Relaxed structures: P-3m1 TiTe2(0001) on P-6m2 ZrTe(10-10)

6 cells of TiTe2(0001) on 5 of ZrTe(10-10), with [11-20] along [1-210]; the film is strained by +0.1% and −1.5% in the plane and +0.9% along its normal. The learned potential PET-MAD placed the film on the substrate, for up to three pairs of terminations. DFT then relaxed up to 6 Å on each side of the interface, with the rest of the substrate held and the rest of the film rigid, and the same atoms of each slab alone.

The interface (44 Te, 12 Ti and 20 Zr atoms), relaxed in r2SCAN+rVV10:
76
Lattice="3.7854 0 0 0 19.3674 0 0 0 38.4" pbc="T T F"
Zr 1.881 0.001 7.042
Zr 1.881 3.875 7.042
Zr 1.881 7.748 7.042
Zr 1.881 11.622 7.042
Zr 1.881 15.495 7.042
Te 3.775 1.937 7.793
Te 3.775 5.81 7.793
Te 3.775 9.684 7.793
Te 3.775 13.557 7.793
Te 3.775 17.431 7.793
Zr 3.783 -0.001 10.002
Zr 3.783 3.872 10.002
Zr 3.783 7.746 10.002
Zr 3.783 11.619 10.002
Zr 3.783 15.493 10.002
Te 1.89 1.936 11.118
Te 1.89 5.809 11.118
Te 1.89 9.683 11.118
Te 1.89 13.556 11.118
Te 1.89 17.43 11.118
Zr 1.891 -0.002 13.299
Zr 1.891 3.873 13.301
Zr 1.891 7.748 13.3
Zr 1.891 11.62 13.296
Zr 1.891 15.492 13.298
Te 3.784 1.935 14.382
Te 3.784 5.811 14.384
Te 3.784 9.686 14.38
Te 3.784 13.556 14.382
Te 3.784 17.427 14.382
Zr 3.784 3.878 16.536
Zr 3.784 7.749 16.536
Zr 3.785 11.622 16.537
Zr 3.784 15.491 16.538
Zr 3.785 19.358 16.535
Te 1.893 1.931 17.729
Te 1.892 9.694 17.744
Te 1.891 5.82 17.782
Te 1.892 13.555 17.76
Te 1.891 17.418 17.772
Te 3.757 11.867 21.237
Te 1.864 15.169 21.287
Te 3.757 5.387 21.43
Te 1.863 8.587 21.363
Te 3.757 18.406 21.36
Te 1.864 2.222 21.478
Ti 1.865 10.813 22.978
Ti 3.757 14.047 22.957
Ti 3.756 7.581 23.104
Ti 1.865 17.295 23.055
Ti 3.757 1.147 23.166
Ti 1.864 4.376 23.183
Te 3.757 9.804 24.72
Te 1.864 12.992 24.669
Te 3.757 16.183 24.72
Te 1.864 0.038 24.83
Te 1.864 6.566 24.834
Te 3.757 3.304 24.873
Te 1.867 2.247 28.039
Te 3.76 5.474 28.039
Te 1.867 8.702 28.039
Te 3.76 11.93 28.039
Te 1.867 15.158 28.039
Te 3.76 18.386 28.039
Ti 3.756 1.17 29.755
Ti 1.864 4.398 29.755
Ti 3.756 7.626 29.755
Ti 1.864 10.854 29.755
Ti 3.756 14.082 29.755
Ti 1.864 17.31 29.755
Te 1.865 0.109 31.477
Te 3.758 3.337 31.477
Te 1.865 6.565 31.477
Te 3.758 9.793 31.477
Te 1.865 13.021 31.477
Te 3.758 16.249 31.477

The strained slab of P-3m1 TiTe2(0001) alone (24 Te and 12 Ti atoms), relaxed in r2SCAN+rVV10:
36
Lattice="3.7854 0 0 0 19.3674 0 0 0 24" pbc="T T F"
Te 1.869 2.204 6.956
Te 3.762 5.431 6.956
Te 1.869 8.659 6.956
Te 3.762 11.886 6.956
Te 1.869 15.115 6.956
Te 3.761 18.343 6.956
Ti 3.763 1.148 8.676
Ti 1.869 4.376 8.676
Ti 3.762 7.603 8.676
Ti 1.869 10.831 8.676
Ti 3.762 14.059 8.675
Ti 1.869 17.287 8.676
Te 1.869 0.078 10.376
Te 3.761 3.306 10.376
Te 1.869 6.534 10.376
Te 3.762 9.761 10.376
Te 1.869 12.989 10.376
Te 3.762 16.217 10.376
Te 1.871 2.246 13.593
Te 3.764 5.474 13.593
Te 1.871 8.702 13.593
Te 3.764 11.93 13.593
Te 1.871 15.158 13.593
Te 3.764 18.386 13.593
Ti 3.76 1.17 15.308
Ti 1.867 4.398 15.308
Ti 3.76 7.626 15.308
Ti 1.867 10.854 15.308
Ti 3.76 14.081 15.308
Ti 1.867 17.309 15.308
Te 1.869 0.109 17.031
Te 3.762 3.337 17.031
Te 1.869 6.565 17.031
Te 3.762 9.793 17.031
Te 1.869 13.021 17.031
Te 3.762 16.248 17.031
